Relaxed structures from a DFT study of CH3CH2CH2CH adsorbed on Si-terminated NbSi2(10-12)

They can include metastable forms and reference structures, such as a clean host or a free molecule. Learned potentials proposed many of the starting structures, and made any amorphous part.

A slab (C4H8Nb27Si60), relaxed in rev-vdW-DF2 with the first 45 atoms held:
99
Lattice="14.3393 0 0 -4.658 10.7008 0 0 0 25" pbc="T T F"
Si 10.837 1.617 6
Si 6.56 2.243 6.037
Si -0.275 5.184 6
Si 9.787 5.81 6.037
Si 2.952 8.751 6
Si -1.325 9.377 6.037
Si 13.782 0.504 6.487
Si 2.67 4.071 6.487
Si 5.897 7.638 6.487
Nb 8.364 0.541 6.881
Si 4.105 1.081 6.863
Nb 11.592 4.108 6.881
Si 7.332 4.648 6.863
Nb 0.479 7.674 6.881
Si 10.559 8.215 6.863
Nb 0.284 2.986 7.313
Nb 3.511 6.553 7.313
Nb 6.738 10.12 7.313
Nb 1.702 0.082 7.744
Nb 4.929 3.648 7.744
Nb 8.156 7.215 7.744
Si 9.119 3.031 7.763
Si -1.993 6.598 7.763
Si 1.234 10.165 7.763
Si 12.238 1.901 8.138
Si 1.126 5.468 8.138
Si 4.353 9.035 8.138
Si 6.803 2.023 8.588
Si 2.526 2.649 8.626
Si 10.03 5.59 8.588
Si 5.753 6.216 8.626
Si -1.082 9.157 8.588
Si 8.981 9.783 8.626
Si 9.748 0.911 9.076
Si -1.364 4.478 9.076
Si 1.863 8.045 9.076
Nb 4.331 0.947 9.47
Si 0.071 1.487 9.451
Nb 7.558 4.514 9.47
Si 3.298 5.054 9.451
Nb 10.785 8.081 9.47
Si 6.525 8.621 9.451
Nb 10.589 3.393 9.901
Nb -0.523 6.96 9.901
Nb 2.704 10.526 9.901
Nb 12.003 0.482 10.322
Si 5.091 3.428 10.319
Nb 0.897 4.069 10.307
Si 8.305 6.999 10.329
Nb 4.122 7.633 10.314
Si -2.801 10.557 10.32
Si 8.211 2.298 10.704
Si 11.454 5.865 10.707
Si 0.333 9.432 10.708
Si 2.732 2.433 11.244
Si 12.841 3.061 11.16
Si 1.722 6.627 11.162
Si 9.195 9.559 11.25
Si 4.946 10.191 11.2
Si 5.947 6.012 11.28
Si 5.695 1.327 11.71
Si 8.929 4.887 11.7
Si -2.187 8.462 11.716
Nb 0.323 1.388 12.04
Nb 3.529 4.95 12.046
Nb 6.75 8.506 12.024
Si 10.406 1.941 12.194
Si -0.651 5.495 12.211
Si 2.511 9.032 12.163
Nb 3.352 0.2 12.407
Nb 6.582 3.768 12.406
Nb 9.824 7.32 12.407
Si 12.32 0.559 12.924
Nb 7.95 0.895 12.856
Si 1.165 3.901 12.93
Nb 11.19 4.476 12.869
Nb 0.07 8.032 12.866
Si 4.341 7.484 12.962
Si 4.187 2.638 13.208
Si 7.457 6.181 13.217
Si -3.684 9.767 13.228
Si -1.199 2.971 13.587
Si 8.915 3.31 13.633
Si 1.859 6.357 13.582
Si -2.196 6.871 13.622
Si 1.031 10.437 13.617
Si 4.987 9.813 13.653
H 7.446 9.018 14.058
C 6.876 10 14.133
C 7.052 10.438 15.616
H 11.282 0.749 15.721
H 6.748 7.552 15.706
H 8.133 10.525 15.831
H 5.314 9.469 16.463
C 6.975 8.086 16.642
C 6.405 9.503 16.642
H 8.07 8.097 16.759
H 6.553 7.491 17.464
H 6.536 9.957 17.638

A slab (C4H8Nb27Si60), relaxed in rev-vdW-DF2 with the first 45 atoms held:
99
Lattice="14.3393 0 0 -4.658 10.7008 0 0 0 25" pbc="T T F"
Si 10.837 1.617 6
Si 6.56 2.243 6.037
Si -0.275 5.184 6
Si 9.787 5.81 6.037
Si 2.952 8.751 6
Si -1.325 9.377 6.037
Si 13.782 0.504 6.487
Si 2.67 4.071 6.487
Si 5.897 7.638 6.487
Nb 8.364 0.541 6.881
Si 4.105 1.081 6.863
Nb 11.592 4.108 6.881
Si 7.332 4.648 6.863
Nb 0.479 7.674 6.881
Si 10.559 8.215 6.863
Nb 0.284 2.986 7.313
Nb 3.511 6.553 7.313
Nb 6.738 10.12 7.313
Nb 1.702 0.082 7.744
Nb 4.929 3.648 7.744
Nb 8.156 7.215 7.744
Si 9.119 3.031 7.763
Si -1.993 6.598 7.763
Si 1.234 10.165 7.763
Si 12.238 1.901 8.138
Si 1.126 5.468 8.138
Si 4.353 9.035 8.138
Si 6.803 2.023 8.588
Si 2.526 2.649 8.626
Si 10.03 5.59 8.588
Si 5.753 6.216 8.626
Si -1.082 9.157 8.588
Si 8.981 9.783 8.626
Si 9.748 0.911 9.076
Si -1.364 4.478 9.076
Si 1.863 8.045 9.076
Nb 4.331 0.947 9.47
Si 0.071 1.487 9.451
Nb 7.558 4.514 9.47
Si 3.298 5.054 9.451
Nb 10.785 8.081 9.47
Si 6.525 8.621 9.451
Nb 10.589 3.393 9.901
Nb -0.523 6.96 9.901
Nb 2.704 10.526 9.901
Nb 12.01 0.501 10.308
Si 5.077 3.433 10.33
Nb 0.895 4.065 10.31
Si 8.31 6.99 10.32
Nb 4.118 7.617 10.321
Si -2.794 10.561 10.32
Si 8.226 2.298 10.708
Si 11.445 5.865 10.707
Si 0.326 9.431 10.704
Si 12.834 3.059 11.162
Si 5.969 5.992 11.248
Si 1.719 6.622 11.202
Si 9.186 9.567 11.244
Si 4.955 10.195 11.161
Si 2.722 2.446 11.284
Si 5.697 1.323 11.705
Si 8.924 4.895 11.717
Si -2.188 8.46 11.712
Nb 0.302 1.383 12.045
Nb 3.523 4.936 12.025
Nb 6.777 8.522 12.039
Si 10.46 1.93 12.211
Si -0.716 5.466 12.163
Si 2.515 9.078 12.188
Nb 3.355 0.199 12.408
Nb 6.596 3.752 12.409
Nb 9.807 7.333 12.407
Si 12.278 0.341 12.931
Nb 7.962 0.908 12.869
Si 1.111 3.925 12.95
Nb 11.182 4.466 12.867
Si 4.428 7.713 12.926
Nb 0.068 8.027 12.86
Si 4.224 2.613 13.233
Si 7.428 6.202 13.228
Si -3.698 9.771 13.209
Si 12.987 2.808 13.583
Si 8.916 3.304 13.622
Si -2.196 6.869 13.62
Si 5.263 10.114 13.589
Si 1.03 10.443 13.635
Si 1.782 6.258 13.665
H 4.261 5.439 13.964
C 3.677 6.414 14.117
C 3.984 6.733 15.611
H 5.01 7.139 15.674
H 2.127 4.486 15.759
H 3.305 7.537 15.944
H 4.586 4.745 16.198
C 3.887 5.526 16.549
C 2.486 4.939 16.698
H 1.758 5.707 17.002
H 2.473 4.143 17.457
H 4.257 5.844 17.538

A slab (C4H8Nb27Si60), relaxed in rev-vdW-DF2 with the first 45 atoms held:
99
Lattice="14.3393 0 0 -4.658 10.7008 0 0 0 25" pbc="T T F"
Si 10.837 1.617 6
Si 6.56 2.243 6.037
Si -0.275 5.184 6
Si 9.787 5.81 6.037
Si 2.952 8.751 6
Si -1.325 9.377 6.037
Si 13.782 0.504 6.487
Si 2.67 4.071 6.487
Si 5.897 7.638 6.487
Nb 8.364 0.541 6.881
Si 4.105 1.081 6.863
Nb 11.592 4.108 6.881
Si 7.332 4.648 6.863
Nb 0.479 7.674 6.881
Si 10.559 8.215 6.863
Nb 0.284 2.986 7.313
Nb 3.511 6.553 7.313
Nb 6.738 10.12 7.313
Nb 1.702 0.082 7.744
Nb 4.929 3.648 7.744
Nb 8.156 7.215 7.744
Si 9.119 3.031 7.763
Si -1.993 6.598 7.763
Si 1.234 10.165 7.763
Si 12.238 1.901 8.138
Si 1.126 5.468 8.138
Si 4.353 9.035 8.138
Si 6.803 2.023 8.588
Si 2.526 2.649 8.626
Si 10.03 5.59 8.588
Si 5.753 6.216 8.626
Si -1.082 9.157 8.588
Si 8.981 9.783 8.626
Si 9.748 0.911 9.076
Si -1.364 4.478 9.076
Si 1.863 8.045 9.076
Nb 4.331 0.947 9.47
Si 0.071 1.487 9.451
Nb 7.558 4.514 9.47
Si 3.298 5.054 9.451
Nb 10.785 8.081 9.47
Si 6.525 8.621 9.451
Nb 10.589 3.393 9.901
Nb -0.523 6.96 9.901
Nb 2.704 10.526 9.901
Nb 12.01 0.501 10.308
Si 5.078 3.433 10.329
Nb 0.894 4.065 10.312
Si 8.31 6.99 10.32
Nb 4.119 7.618 10.324
Si -2.794 10.561 10.32
Si 8.226 2.298 10.708
Si 11.445 5.865 10.707
Si 0.325 9.431 10.704
Si 12.834 3.059 11.162
Si 5.968 5.993 11.248
Si 1.718 6.625 11.201
Si 9.187 9.567 11.243
Si 4.955 10.196 11.161
Si 2.721 2.445 11.283
Si 5.699 1.322 11.702
Si 8.924 4.895 11.716
Si -2.188 8.459 11.711
Nb 0.302 1.383 12.046
Nb 3.519 4.936 12.023
Nb 6.778 8.523 12.038
Si 10.461 1.93 12.21
Si -0.715 5.465 12.164
Si 2.516 9.076 12.189
Nb 3.355 0.199 12.407
Nb 6.596 3.753 12.409
Nb 9.807 7.333 12.407
Si 12.279 0.339 12.931
Nb 7.962 0.908 12.869
Nb 11.181 4.465 12.866
Si 4.434 7.724 12.938
Nb 0.068 8.027 12.86
Si 1.109 3.919 12.958
Si 4.226 2.611 13.229
Si 7.43 6.202 13.228
Si -3.698 9.771 13.208
Si 12.98 2.801 13.583
Si 8.916 3.304 13.622
Si -2.196 6.868 13.619
Si 5.268 10.121 13.59
Si 1.03 10.444 13.634
Si 1.775 6.245 13.656
H 4.273 5.437 13.927
C 3.678 6.406 14.093
C 3.912 6.639 15.608
H 4.991 6.811 15.783
H 3.389 7.564 15.909
H 3.942 4.542 16.118
H 2.359 5.305 16.302
C 3.442 5.464 16.465
C 3.717 5.679 17.951
H 4.794 5.806 18.137
H 3.204 6.579 18.322
H 3.372 4.824 18.548

A slab (C4H8Nb27Si60), relaxed in rev-vdW-DF2 with the first 45 atoms held:
99
Lattice="14.3393 0 0 -4.658 10.7008 0 0 0 25" pbc="T T F"
Si 10.837 1.617 6
Si 6.56 2.243 6.037
Si -0.275 5.184 6
Si 9.787 5.81 6.037
Si 2.952 8.751 6
Si -1.325 9.377 6.037
Si 13.782 0.504 6.487
Si 2.67 4.071 6.487
Si 5.897 7.638 6.487
Nb 8.364 0.541 6.881
Si 4.105 1.081 6.863
Nb 11.592 4.108 6.881
Si 7.332 4.648 6.863
Nb 0.479 7.674 6.881
Si 10.559 8.215 6.863
Nb 0.284 2.986 7.313
Nb 3.511 6.553 7.313
Nb 6.738 10.12 7.313
Nb 1.702 0.082 7.744
Nb 4.929 3.648 7.744
Nb 8.156 7.215 7.744
Si 9.119 3.031 7.763
Si -1.993 6.598 7.763
Si 1.234 10.165 7.763
Si 12.238 1.901 8.138
Si 1.126 5.468 8.138
Si 4.353 9.035 8.138
Si 6.803 2.023 8.588
Si 2.526 2.649 8.626
Si 10.03 5.59 8.588
Si 5.753 6.216 8.626
Si -1.082 9.157 8.588
Si 8.981 9.783 8.626
Si 9.748 0.911 9.076
Si -1.364 4.478 9.076
Si 1.863 8.045 9.076
Nb 4.331 0.947 9.47
Si 0.071 1.487 9.451
Nb 7.558 4.514 9.47
Si 3.298 5.054 9.451
Nb 10.785 8.081 9.47
Si 6.525 8.621 9.451
Nb 10.589 3.393 9.901
Nb -0.523 6.96 9.901
Nb 2.704 10.526 9.901
Nb 12.005 0.484 10.335
Si 5.086 3.425 10.32
Nb 0.895 4.058 10.307
Si 8.306 6.986 10.314
Nb 4.118 7.628 10.305
Si -2.789 10.559 10.342
Si 8.224 2.305 10.714
Si 11.455 5.867 10.706
Si 0.339 9.431 10.703
Si 9.243 9.559 11.144
Si 2.759 2.455 11.236
Si 12.852 3.046 11.18
Si 5.947 5.997 11.248
Si 1.717 6.625 11.17
Si 4.957 10.19 11.174
Si 5.701 1.324 11.709
Si 8.932 4.88 11.709
Si -2.19 8.456 11.693
Nb 3.54 4.958 12.041
Nb 0.367 1.333 12.079
Nb 6.77 8.507 12.051
Si 10.446 1.918 12.193
Si -0.657 5.476 12.218
Si 2.57 9.039 12.219
Nb 3.347 0.245 12.44
Nb 6.579 3.769 12.403
Nb 9.794 7.312 12.391
Nb 11.199 4.447 12.849
Nb 7.967 0.889 12.871
Si 1.143 3.822 12.937
Si 4.379 7.4 12.936
Nb 0.067 8.043 12.865
Si 12.349 0.201 13.006
Si 4.229 2.646 13.225
Si 7.412 6.172 13.202
Si 9.797 9.654 13.488
Si 12.762 2.573 13.584
Si 8.916 3.293 13.606
Si 1.747 6.234 13.572
Si -2.199 6.859 13.599
Si 5.007 9.811 13.576
Si 1.033 10.445 13.61
C 1.472 0.233 13.942
H -2.323 10.196 14.088
C 1.315 0.963 15.29
H 0.378 1.543 15.286
H 2.132 1.701 15.389
H -1.89 9.215 15.915
H -4.207 10.043 16.44
C 1.307 0.039 16.518
C -2.06 9.948 16.72
H -1.185 10.617 16.749
H 1.114 0.663 17.407
H -2.088 9.385 17.664
